Relaxed surfaces of YRhO3 (Pnma)

Miller indices refer to the conventional cell with roughly a = 5.7 Å, b = 7.6 Å, c = 5.2 Å. A slab's termination, or an adsorbate's site, needn't be the most stable one. Unless it was free, the lattice is the bulk crystal's, which may come from another functional.

A (111) slab (72 O, 24 Rh and 24 Y atoms), relaxed in r2SCAN+rVV10:
120
Lattice="7.7564 0 0 -0.7716 16.9758 0 0 0 25.6112" pbc="T T F"
O 5.965 1.998 6.91
Rh 7.285 3.217 7.75
O 1.746 10.777 7.745
Rh 4.778 2.925 8.018
O 4.56 7.987 7.978
O -0.121 16.314 7.976
Y 6.501 0.289 8.511
Y 2.641 9.143 8.547
O -0.239 13.442 8.52
O 2.266 6.548 8.726
O 4.488 4.791 8.773
O 5.411 14.964 8.778
O 0.349 4.689 8.891
Y 2.202 0.422 9.044
O 0.413 1.935 8.953
O 3.446 13.175 9.032
Y 6.086 9.099 9.106
O 4.421 10.544 9.217
Y 1.469 12.202 9.194
O 3.362 2.469 9.299
Rh 0.439 6.686 9.43
Rh 4.14 6.722 9.44
O 4.439 0.128 9.463
Rh -0.438 15.035 9.481
Rh 3.565 15.015 9.475
O 0.55 8.655 9.605
O 7.179 11.088 9.636
Y 5.525 12.616 9.624
Y 2.329 4.366 9.772
O 1.553 15.35 9.988
Y 6.237 4.503 10.088
O 6.147 6.891 10.074
O 3.46 8.257 10.53
O 6.615 16.765 10.497
O 6.103 2.34 10.835
O 2.093 10.685 10.838
Rh 4.187 1.558 10.933
Rh 0.242 1.639 10.971
O 3.498 5.653 11.081
Rh 0.171 10.018 11.12
Rh 4.041 10.076 11.146
O 6.798 14 11.099
O 2.211 0.931 11.264
O 0.675 6.401 11.386
O 5.964 9.42 11.427
O 4.021 14.913 11.374
O 0.971 3.53 11.464
O 4.634 11.964 11.647
O 1.932 13.319 12.086
Y 2.077 15.853 12.147
O 6.205 4.855 12.221
Y 6.558 7.465 12.31
O 3.9 3.011 12.368
Y 2.553 7.4 12.371
Y 5.805 15.804 12.405
O 4.94 0.449 12.505
O -0.154 11.454 12.526
O 0.807 8.782 12.671
Rh 0.386 4.979 12.806
Rh 4.264 4.979 12.806
Rh 0 13.467 12.806
Rh 3.878 13.467 12.806
O -0.035 1.176 12.94
O 3.588 9.51 13.106
O 0.154 15.48 13.085
Y 5.975 2.558 13.241
O 4.628 6.947 13.243
Y 1.951 11.13 13.206
Y 1.97 2.493 13.302
O 2.323 5.103 13.391
Y 5.68 11.081 13.464
O 5.824 13.615 13.525
O 3.122 14.97 13.964
O -0.2 6.429 14.147
O 2.564 0.538 14.185
O 0.097 3.557 14.226
O 3.736 12.021 14.237
O 6.317 9.027 14.347
O 5.03 4.305 14.53
O 0.958 12.934 14.513
Rh -0.171 16.916 14.491
Rh 3.715 16.857 14.465
Rh 0.529 8.319 14.64
Rh 4.341 8.4 14.679
O 2.425 7.619 14.776
O 5.663 16.249 14.773
O 5.068 1.701 15.082
O 1.142 10.169 15.114
O 2.381 3.068 15.537
Y 2.291 5.456 15.524
O 6.203 11.584 15.623
Y 6.199 5.592 15.839
O 0.221 1.303 16.006
Y 2.231 14.318 15.987
O 0.578 15.846 15.976
O 4.089 9.83 16.148
Rh 0.438 11.899 16.13
Rh 4.191 11.918 16.136
Rh 4.388 3.237 16.171
Rh 0.332 3.273 16.181
O 5.166 7.489 16.312
Y 6.288 14.732 16.417
O 3.335 16.39 16.394
Y 2.442 0.859 16.505
Y 6.326 9.536 16.567
O 4.31 13.759 16.579
O 0.423 5.269 16.721
O 0.359 8.023 16.658
O 4.04 5.167 16.838
O 2.346 11.97 16.833
O 6.262 3.41 16.885
Y 5.887 0.816 17.064
Y 2.027 9.669 17.1
O 0.239 13.492 17.091
O 3.968 1.971 17.633
Rh 3.75 7.033 17.593
O 0.121 10.62 17.635
Rh 1.243 6.741 17.861
O 6.01 16.157 17.866
O 2.563 7.96 18.701

A (100) slab (36 O, 12 Rh and 12 Y atoms), relaxed in r2SCAN+rVV10 with the first 26 atoms held:
60
Lattice="5.2046 0 0 0 7.56 0 0 0 31.866" pbc="T T F"
Y 2.446 5.67 12.105
O 3.519 0.46 12.714
O 3.519 3.32 12.714
O 0.917 4.24 13.401
O 0.917 7.1 13.401
Y 5.048 1.89 14.011
O 3.29 5.67 14.201
Rh 2.602 0 14.495
Rh 2.602 3.78 14.495
O 1.915 1.89 14.79
Y 0.156 5.67 14.98
O 4.288 0.46 15.59
O 4.288 3.32 15.59
O 1.686 4.24 16.276
O 1.686 7.1 16.276
Y 2.759 1.89 16.886
O 4.517 5.67 17.076
Rh 0 0 17.371
Rh 0 3.78 17.371
O 0.688 1.89 17.665
Y 2.446 5.67 17.855
O 3.519 0.46 18.465
O 3.519 3.32 18.465
O 0.917 4.24 19.152
O 0.917 7.1 19.152
Y 5.048 1.89 19.761
O 0.662 3.946 7.769
O 0.662 7.394 7.769
Y 5.043 1.89 8.362
O 2.968 5.67 8.396
Rh 2.337 3.848 8.786
Rh 2.337 7.492 8.786
Y 5.092 5.67 8.957
O 1.801 1.89 9.12
O 4.162 0.454 9.866
O 4.162 3.326 9.866
O 1.706 4.145 10.629
O 1.706 7.195 10.629
Y 2.733 1.89 11.161
O 4.509 5.67 11.197
Rh 5.174 3.787 11.584
Rh 5.174 7.553 11.584
O 0.634 1.89 11.912
O 3.236 5.67 19.954
Rh 2.572 0.007 20.282
Rh 2.572 3.773 20.282
O 1.906 1.89 20.669
Y 0.13 5.67 20.705
O 4.308 0.365 21.237
O 4.308 3.415 21.237
O 1.56 4.234 22
O 1.56 7.106 22
O 4.404 5.67 22.746
Y 2.489 1.89 22.909
Rh 4.94 0.068 23.08
Rh 4.94 3.712 23.08
O 0.365 1.89 23.47
Y 2.441 5.67 23.504
O 3.264 0.166 24.097
O 3.264 3.614 24.097

A (121) slab (72 O, 24 Rh and 24 Y atoms), relaxed in r2SCAN+rVV10 with the first 46 atoms held:
120
Lattice="7.7564 0 0 -0.7716 10.8037 0 0 0 31.0647" pbc="T T F"
O 0.066 0.794 12.542
O 0.706 6.274 12.465
O 4.558 9.481 12.613
O 4.97 1.516 13.123
O 7.462 3.633 13.051
O 3.558 6.84 13.199
O -0.243 8.752 13.327
O 1.943 10.627 13.493
Y 1.878 8.195 13.873
Y 5.546 8.029 14.036
O 2.321 4.488 14.214
Rh 0.386 5.179 14.182
Rh 4.264 5.179 14.182
O 6.207 5.869 14.15
Rh 0 10.58 14.182
Rh 3.878 10.58 14.182
Y 2.982 2.328 14.329
Y 6.65 2.162 14.491
O 5.814 10.534 14.872
O 1.015 1.605 15.037
O 4.97 3.517 15.165
O 3.558 8.841 15.242
O 1.066 6.724 15.314
O 3.97 0.876 15.751
O 0.706 9.563 15.823
O 0.066 4.083 15.9
O 4.021 5.996 16.027
O 6.207 7.87 16.193
Y 6.142 5.438 16.574
Y 2.053 5.272 16.736
O 6.585 1.731 16.915
Rh 0.772 2.422 16.883
Rh 4.65 2.422 16.883
O 2.714 3.112 16.851
Rh 0.386 7.824 16.883
Rh 4.264 7.824 16.883
Y 6.475 10.375 17.029
Y 2.386 10.209 17.191
O 2.321 7.777 17.572
O 4.507 9.652 17.738
O 1.477 0.76 17.866
O 0.066 6.084 17.942
O 5.33 3.968 18.014
O 4.97 6.806 18.523
O -0.294 8.923 18.451
O 4.33 1.326 18.6
O 6.884 9.055 7.694
O 3.879 1.796 7.839
O -0.06 3.37 7.861
O 4.012 7.071 7.898
O 2.021 5.153 8.124
Y 2.018 2.797 8.492
Y 5.761 2.792 8.669
Rh 4.263 0.081 8.827
Rh 0.169 5.141 8.798
Rh -0.399 10.547 8.79
O 6.235 0.62 8.864
Rh 3.836 5.369 8.876
Y 2.218 7.928 8.945
O 1.579 10.034 8.903
Y 5.837 7.748 8.97
O 5.88 5.161 9.344
O 0.256 7.059 9.588
O 4.192 9.104 9.786
O 1.061 1.433 9.914
O 3.463 3.618 9.971
O 3.138 6.407 10.404
O 0.617 4.32 10.53
O -0.651 9.631 10.547
O 4.017 0.711 10.661
O 6.191 2.611 10.825
Y 6.151 0.159 11.172
Y 1.263 10.781 11.33
O 5.815 7.247 11.44
Rh 0.012 7.915 11.444
Rh 0.387 2.529 11.481
Rh 4.244 2.535 11.489
Rh 3.889 7.942 11.471
O 1.948 8.617 11.466
Y 6.446 5.1 11.598
Y 2.375 4.888 11.834
O 2.31 2.469 12.184
O 4.504 4.348 12.354
O 0.532 3.253 18.71
O 2.725 5.131 18.881
Y 2.66 2.712 19.231
Y 6.346 2.501 19.467
O 6.977 0.353 19.624
Rh 0.791 5.065 19.576
Rh 4.649 5.071 19.583
O 2.316 9.787 19.598
Rh 0.375 10.462 19.594
Rh 4.252 10.489 19.621
Y 3.001 7.623 19.735
Y 6.641 7.441 19.892
O 6.601 4.989 20.239
O 1.019 6.889 20.404
O 4.418 3.28 20.534
O 4.915 8.773 20.517
O 1.897 1.194 20.661
O 1.572 3.982 21.093
O 3.974 6.167 21.151
O 0.072 9.3 21.278
O 4.78 0.542 21.477
O 6.912 2.44 21.721
Y 2.046 10.476 22.12
Y 6.183 10.656 22.095
Rh 1.2 2.232 22.188
O 6.557 6.98 22.201
Rh 0.772 7.519 22.237
O 2.685 8.37 22.162
Rh 4.867 2.459 22.266
Rh 4.663 7.857 22.275
Y 7.031 4.808 22.396
Y 3.017 4.804 22.573
O 3.015 2.447 22.941
O 1.023 0.529 23.166
O 5.095 4.231 23.203
O 1.157 5.805 23.226
O 5.136 9.349 23.371

A (001) slab (36 O, 12 Rh and 12 Y atoms), relaxed in r2SCAN+rVV10 with the first 26 atoms held:
60
Lattice="5.7509 0 0 0 7.56 0 0 0 30.1446" pbc="T T F"
O 2.581 1.89 11.857
O 1.094 4.24 12.085
O 1.094 7.1 12.085
O 3.97 4.24 12.855
O 3.97 7.1 12.855
O 5.457 1.89 13.083
Y 2.391 5.67 13.615
Rh 0 0 13.771
Rh 0 3.78 13.771
Y 3.36 1.89 13.928
O 0.294 5.67 14.459
O 1.781 0.46 14.688
O 1.781 3.32 14.688
O 4.657 0.46 15.457
O 4.657 3.32 15.457
O 3.17 5.67 15.686
Y 0.485 1.89 16.217
Rh 2.875 0 16.373
Rh 2.875 3.78 16.373
Y 5.266 5.67 16.53
O 2.581 1.89 17.061
O 1.094 4.24 17.29
O 1.094 7.1 17.29
O 3.97 4.24 18.059
O 3.97 7.1 18.059
O 5.457 1.89 18.288
O 3.737 3.985 7.781
O 3.737 7.355 7.781
O 5.385 1.89 7.94
Y 2.545 5.67 8.483
Rh 5.539 0.042 8.626
Y 3.235 1.89 8.563
Rh 5.539 3.738 8.626
O 0.285 5.67 9.116
O 1.684 0.474 9.505
O 1.684 3.306 9.505
O 4.667 0.411 10.357
O 4.667 3.369 10.357
O 3.177 5.67 10.522
Y 0.503 1.89 10.999
Rh 2.859 0.011 11.162
Rh 2.859 3.769 11.162
Y 5.309 5.67 11.281
Y 2.433 5.67 18.864
Rh 5.734 0.011 18.982
Rh 5.734 3.769 18.982
Y 3.378 1.89 19.145
O 0.302 5.67 19.622
O 1.792 0.411 19.787
O 1.792 3.369 19.787
O 4.559 0.474 20.64
O 4.559 3.306 20.64
O 3.16 5.67 21.029
Rh 2.663 0.042 21.518
Rh 2.663 3.738 21.518
Y 0.359 1.89 21.582
Y 5.421 5.67 21.662
O 2.51 1.89 22.205
O 0.861 3.985 22.363
O 0.861 7.355 22.363

A (201) slab (84 O, 28 Rh and 28 Y atoms), relaxed in r2SCAN+rVV10 with the first 52 atoms held:
140
Lattice="7.56 0 0 0 11.8923 0 0 0 32.9182" pbc="T T F"
Y 5.67 0.481 13.442
O 0.46 1.715 13.428
O 3.32 1.715 13.428
O 0.46 8.335 13.8
O 3.32 8.335 13.8
Rh 0 6.33 13.942
Rh 3.78 6.33 13.942
O 4.24 4.325 14.085
O 7.1 4.325 14.085
Y 1.89 0.287 14.442
O 5.67 6.79 14.532
O 4.24 10.945 14.457
O 7.1 10.945 14.457
Y 5.67 8.979 14.852
O 5.67 1.917 15.126
Rh 0 2.662 15.201
Rh 3.78 2.662 15.201
O 1.89 3.406 15.276
Y 1.89 8.237 15.549
O 0.46 6.271 15.944
O 3.32 6.271 15.944
O 1.89 10.426 15.869
Y 5.67 5.037 15.959
O 0.46 0.998 16.316
O 3.32 0.998 16.316
Rh 0 10.886 16.459
Rh 3.78 10.886 16.459
O 4.24 8.881 16.602
O 7.1 8.881 16.602
O 4.24 3.608 16.974
O 7.1 3.608 16.974
Y 1.89 4.842 16.959
O 5.67 11.345 17.049
Y 5.67 1.643 17.369
O 5.67 6.473 17.643
Rh 0 7.217 17.718
Rh 3.78 7.217 17.718
O 1.89 7.962 17.793
Y 1.89 0.9 18.066
O 1.89 3.089 18.386
Y 5.67 9.593 18.476
O 0.46 10.827 18.461
O 3.32 10.827 18.461
O 0.46 5.554 18.833
O 3.32 5.554 18.833
Rh 0 3.549 18.976
Rh 3.78 3.549 18.976
O 4.24 1.544 19.119
O 7.1 1.544 19.119
O 4.24 8.164 19.491
O 7.1 8.164 19.491
Y 1.89 9.398 19.476
O 2.019 1.914 7.321
Rh 3.242 0.817 7.997
Y 1.81 6.387 8.234
O 1.881 8.62 8.337
O 0.246 4.513 8.358
O 3.277 4.503 8.45
Y 5.706 3.399 8.598
O 0.255 11.051 8.914
O 3.599 11.09 8.947
O 7.223 7.049 8.996
O 4.051 7.098 9.034
Rh 0.062 9.074 9.026
Rh 3.703 9.074 8.97
Y 1.696 3.041 9.262
O 4.31 1.729 9.385
O 7.046 1.939 9.447
O 5.665 9.538 9.52
Y 5.859 11.743 9.775
O 5.612 4.771 10.149
Rh 3.7 5.443 10.207
Rh 7.533 5.429 10.196
O 1.836 6.157 10.35
Y 1.813 11.069 10.45
O 1.872 1.361 10.793
Y 5.687 7.744 10.815
O 3.22 9.121 10.899
O 0.391 8.943 10.963
O 0.383 3.79 11.347
O 3.281 3.751 11.269
Rh 3.784 1.762 11.393
Rh 7.523 1.813 11.439
O 4.361 11.686 11.611
O 7.11 11.673 11.6
O 4.207 6.437 11.95
O 5.649 2.262 12.034
O 7.072 6.379 11.962
Y 1.907 7.638 12.005
Y 5.659 4.444 12.381
O 5.667 9.214 12.583
Rh 3.799 10.018 12.649
Rh 7.544 9.992 12.676
O 1.891 10.767 12.713
Y 1.882 3.661 13.02
O 1.889 5.856 13.363
O 5.669 4.023 19.555
Y 5.662 6.218 19.898
O 5.671 11.004 20.205
Rh 3.764 11.779 20.242
O 1.887 0.665 20.335
Rh 0.019 11.754 20.269
Y 1.879 5.435 20.537
Y 5.687 2.241 20.913
O 1.869 7.617 20.884
O 0.427 3.442 20.969
O 3.292 3.5 20.956
O 0.581 10.086 21.307
O 3.33 10.099 21.318
Rh 0.004 8.117 21.525
Rh 3.743 8.066 21.48
O 4.163 6.089 21.571
O 7.061 6.128 21.65
O 7 0.759 22.019
O 4.171 0.936 21.955
Y 1.907 2.135 22.104
O 5.652 8.518 22.126
Y 5.593 10.703 22.468
O 5.616 3.722 22.568
Rh 3.753 4.45 22.722
Rh 7.48 4.437 22.711
O 1.832 5.108 22.77
Y 2.079 10.029 23.143
O 1.885 0.341 23.398
O 3.266 7.94 23.471
O 0.53 8.15 23.533
Y 5.476 6.838 23.656
Rh 3.842 0.805 23.893
Rh 7.483 0.805 23.948
O 0.271 2.781 23.885
O 3.443 2.83 23.922
O 4.035 10.72 24.004
O 7.379 10.681 23.971
Y 1.926 6.48 24.321
O 7.057 5.376 24.468
O 5.661 1.26 24.581
O 4.026 5.366 24.56
Y 5.59 3.492 24.684
Rh 7.022 9.062 24.921
O 5.799 7.965 25.597

A (201) slab (84 O, 28 Rh and 28 Y atoms), relaxed in r2SCAN+rVV10 with the first 52 atoms held:
140
Lattice="7.56 0 0 0 11.8923 0 0 0 33.0682" pbc="T T F"
Y 5.67 0.481 13.517
O 0.46 1.715 13.503
O 3.32 1.715 13.503
O 0.46 8.335 13.875
O 3.32 8.335 13.875
Rh 0 6.33 14.017
Rh 3.78 6.33 14.017
O 4.24 4.325 14.16
O 7.1 4.325 14.16
Y 1.89 0.287 14.517
O 4.24 10.945 14.532
O 7.1 10.945 14.532
O 5.67 6.79 14.607
Y 5.67 8.979 14.927
O 5.67 1.917 15.201
Rh 0 2.662 15.276
Rh 3.78 2.662 15.276
O 1.89 3.406 15.351
Y 1.89 8.237 15.624
O 1.89 10.426 15.944
Y 5.67 5.037 16.034
O 0.46 6.271 16.019
O 3.32 6.271 16.019
O 0.46 0.998 16.391
O 3.32 0.998 16.391
Rh 0 10.886 16.534
Rh 3.78 10.886 16.534
O 4.24 8.881 16.677
O 7.1 8.881 16.677
O 4.24 3.608 17.049
O 7.1 3.608 17.049
Y 1.89 4.842 17.034
O 5.67 11.345 17.124
Y 5.67 1.643 17.444
O 5.67 6.473 17.718
Rh 0 7.217 17.793
Rh 3.78 7.217 17.793
O 1.89 7.962 17.868
Y 1.89 0.9 18.141
O 1.89 3.089 18.461
O 0.46 10.827 18.536
O 3.32 10.827 18.536
Y 5.67 9.593 18.551
O 0.46 5.554 18.908
O 3.32 5.554 18.908
Rh 0 3.549 19.051
Rh 3.78 3.549 19.051
O 4.24 1.544 19.194
O 7.1 1.544 19.194
O 4.24 8.164 19.566
O 7.1 8.164 19.566
Y 1.89 9.398 19.551
O 4.732 2.068 6.962
Rh 3.761 0.85 7.906
Y 1.804 6.4 8.303
O 0.318 4.496 8.44
O 1.882 8.654 8.432
O 3.217 4.561 8.523
Y 5.787 3.31 8.553
O 0.239 11.046 8.982
O 3.545 11.138 8.963
O 4.02 7.131 9.11
O 7.203 7.052 9.073
Rh 0.059 9.082 9.1
Rh 3.715 9.116 9.052
O 7.156 1.892 9.492
Y 1.793 3.125 9.491
O 4.321 1.83 9.552
O 5.663 9.553 9.598
Y 5.86 11.768 9.85
O 5.6 4.743 10.177
Rh 7.517 5.425 10.258
Rh 3.709 5.463 10.276
O 1.827 6.164 10.425
Y 1.815 11.071 10.494
O 1.898 1.343 10.87
Y 5.687 7.747 10.891
O 0.377 8.934 11.039
O 3.222 9.138 10.978
O 3.267 3.76 11.341
O 0.436 3.775 11.377
Rh 3.791 1.761 11.497
Rh 7.545 1.8 11.501
O 4.358 11.688 11.684
O 7.112 11.671 11.674
O 4.214 6.444 12.027
O 7.053 6.363 12.035
O 5.668 2.258 12.109
Y 1.909 7.639 12.075
Y 5.649 4.444 12.426
O 5.668 9.219 12.66
Rh 3.797 10.023 12.725
Rh 7.548 9.994 12.749
O 1.892 10.774 12.774
Y 1.88 3.666 13.114
O 1.889 5.859 13.436
O 5.669 4.02 19.632
Y 5.66 6.213 19.955
O 5.672 10.997 20.294
Rh 0.017 11.748 20.343
Rh 3.768 11.778 20.319
O 1.888 0.661 20.408
Y 1.869 5.435 20.642
Y 5.689 2.241 20.994
O 0.434 3.435 21.041
O 3.273 3.516 21.033
O 1.888 7.621 20.959
O 0.578 10.084 21.385
O 3.332 10.1 21.394
Rh 0.011 8.118 21.571
Rh 3.765 8.079 21.567
O 4.216 6.105 21.691
O 7.047 6.119 21.727
O 4.157 0.945 22.029
O 7.002 0.741 22.091
Y 1.907 2.133 22.177
O 5.678 8.537 22.199
O 5.606 3.715 22.643
Y 5.595 10.7 22.574
Rh 7.489 4.416 22.792
Rh 3.738 4.454 22.81
O 1.82 5.136 22.891
Y 2.08 10.004 23.218
O 1.883 0.326 23.471
O 0.541 8.049 23.516
Y 5.573 6.754 23.577
O 3.376 7.987 23.576
Rh 3.839 0.797 23.969
Rh 7.495 0.763 24.017
O 0.24 2.749 23.958
O 3.423 2.827 23.995
O 7.325 10.633 24.105
O 4.019 10.726 24.087
O 6.997 5.318 24.545
Y 2.007 6.569 24.515
O 5.662 1.225 24.636
O 4.098 5.383 24.629
Y 5.584 3.479 24.766
Rh 7.541 9.029 25.162
O 0.952 7.811 26.106
